Relaxed crystal structures

Al2Te3 (Cc), relaxed in r2SCAN:
{"group": "Cc", "cell": {"a": 12.832, "b": 7.361, "c": 8.048, "beta": 120.57}, "sites": [["Te", "4a", 0, 0.0893, 0], ["Te", "4a", 0.3205, 0.0854, -0.0338], ["Te", "4a", 0.6567, 0.099, -0.0237], ["Al", "4a", 0.4543, 0.0944, 0.3508], ["Al", "4a", 0.7935, 0.0637, 0.3604]]}

Al4SiC4 (Pnnm), relaxed in r2SCAN:
{"group": "Pnnm", "cell": {"a": 5.684, "b": 21.625, "c": 3.262}, "sites": [["C", "2a", 0, 0, 0], ["C", "2c", 0, 0.5, 0], ["Al", "4g", 0.3325, 0.0472, 0], ["C", "4g", 0.3203, 0.1367, 0], ["Si", "4g", -0.0006, 0.1586, 0], ["C", "4g", -0.0018, 0.2465, 0], ["Al", "4g", 0.3316, 0.2443, 0], ["Al", "4g", 0.0024, 0.3431, 0], ["C", "4g", 0.3447, 0.3657, 0], ["Al", "4g", 0.3345, 0.455, 0]]}

Al4GeC4 (Pnnm), relaxed in r2SCAN:
{"group": "Pnnm", "cell": {"a": 5.736, "b": 22.019, "c": 3.304}, "sites": [["C", "2a", 0, 0, 0], ["C", "2c", 0, 0.5, 0], ["Al", "4g", 0.3352, 0.0472, 0], ["C", "4g", 0.3295, 0.1357, 0], ["Ge", "4g", -0.0069, 0.1566, 0], ["C", "4g", -0.0003, 0.2489, 0], ["Al", "4g", 0.3334, 0.2407, 0], ["Al", "4g", 0.0039, 0.344, 0], ["C", "4g", 0.3336, 0.3698, 0], ["Al", "4g", 0.3317, 0.457, 0]]}

LiAl5Te8 (P-42m), relaxed in r2SCAN:
{"group": "P-42m", "cell": {"a": 5.959, "c": 12.534}, "sites": [["Li", "1a", 0, 0, 0], ["Al", "1b", 0.5, 0.5, 0.5], ["Al", "4m", 0, 0.5, 0.2532], ["Te", "4n", 0.2606, 0.2606, 0.1321], ["Te", "4n", 0.2356, 0.2356, 0.6133]]}

MgAl4SiAs6 (I-42d), relaxed in r2SCAN:
{"group": "I-42d", "cell": {"a": 5.729, "c": 33.609}, "sites": [["Mg", "4a", 0, 0, 0], ["Si", "4b", 0, 0, 0.5], ["Al", "8c", 0, 0, 0.1681], ["Al", "8c", 0, 0, 0.3344], ["As", "8d", 0.7617, 0.25, 0.125], ["As", "16e", 0.2667, 0.2612, 0.0417]]}

ZnAl4SiAs6 (I-42d), relaxed in HSEsol:
{"group": "I-42d", "cell": {"a": 5.623, "c": 33.455}, "sites": [["Zn", "4a", 0, 0, 0], ["Si", "4b", 0, 0, 0.5], ["Al", "8c", 0, 0, 0.1684], ["Al", "8c", 0, 0, 0.3337], ["As", "8d", 0.7589, 0.25, 0.125], ["As", "16e", 0.2585, 0.2539, 0.0403]]}

MgAl4SiAs6 (P-421m), relaxed in r2SCAN:
{"group": "P-42_1m", "cell": {"a": 5.734, "c": 16.78}, "sites": [["Al", "2a", 0, 0, 0], ["Mg", "2c", 0, 0.5, 0.1632], ["Si", "2c", 0, 0.5, 0.8321], ["Al", "4d", 0, 0, 0.3328], ["Al", "2c", 0, 0.5, 0.504], ["As", "4e", 0.2692, 0.7692, 0.0824], ["As", "4e", 0.238, 0.738, 0.7505], ["As", "4e", 0.243, 0.743, 0.4164]]}

MgAl6SiAs8 (P-421m), relaxed in r2SCAN:
{"group": "P-42_1m", "cell": {"a": 5.718, "c": 22.468}, "sites": [["Al", "2a", 0, 0, 0], ["Mg", "2c", 0, 0.5, 0.122], ["Si", "2c", 0, 0.5, 0.8741], ["Al", "4d", 0, 0, 0.2493], ["Al", "2c", 0, 0.5, 0.3763], ["Al", "2c", 0, 0.5, 0.627], ["Al", "2b", 0, 0, 0.5], ["As", "4e", 0.2694, 0.7694, 0.0617], ["As", "4e", 0.2386, 0.7386, 0.8131], ["As", "4e", 0.2448, 0.7448, 0.312], ["As", "4e", 0.2476, 0.7476, 0.5627]]}

MgAl6SiAs8 (P-42m), relaxed in r2SCAN:
{"group": "P-42m", "cell": {"a": 5.719, "c": 33.694}, "sites": [["Mg", "1a", 0, 0, 0], ["Si", "1d", 0.5, 0.5, 0], ["Al", "4m", 0, 0.5, 0.0831], ["Si", "2g", 0, 0, 0.1669], ["Mg", "2h", 0.5, 0.5, 0.1646], ["Al", "4m", 0, 0.5, 0.2493], ["Al", "2g", 0, 0, 0.3319], ["Al", "2h", 0.5, 0.5, 0.3338], ["Al", "4m", 0, 0.5, 0.4164], ["Al", "1c", 0, 0, 0.5], ["Al", "1b", 0.5, 0.5, 0.5], ["As", "4n", 0.267, 0.267, 0.0419], ["As", "4n", 0.2312, 0.2312, 0.8757], ["As", "4n", 0.2384, 0.2384, 0.2077], ["As", "4n", 0.2551, 0.2551, 0.7089], ["As", "4n", 0.2481, 0.2481, 0.3746], ["As", "4n", 0.2503, 0.2503, 0.5418]]}

MgAl6SiAs8 (Pmn21), relaxed in r2SCAN:
{"group": "Pmn2_1", "cell": {"a": 8.061, "b": 13.834, "c": 6.595}, "sites": [["Mg", "2a", 0, 0.9199, 0], ["Si", "2a", 0, 0.0878, 0.4995], ["Al", "2a", 0, 0.4174, -0.0001], ["Al", "2a", 0, 0.5843, 0.5008], ["Al", "4b", 0.247, 0.1664, -0.0006], ["Al", "4b", 0.2553, 0.6666, 0.0004], ["As", "2a", 0, 0.9231, 0.3932], ["As", "2a", 0, 0.0916, 0.8569], ["As", "2a", 0, 0.4192, 0.3742], ["As", "2a", 0, 0.5869, 0.875], ["As", "4b", 0.2368, 0.1666, 0.3731], ["As", "4b", 0.2485, 0.6662, 0.3746]]}
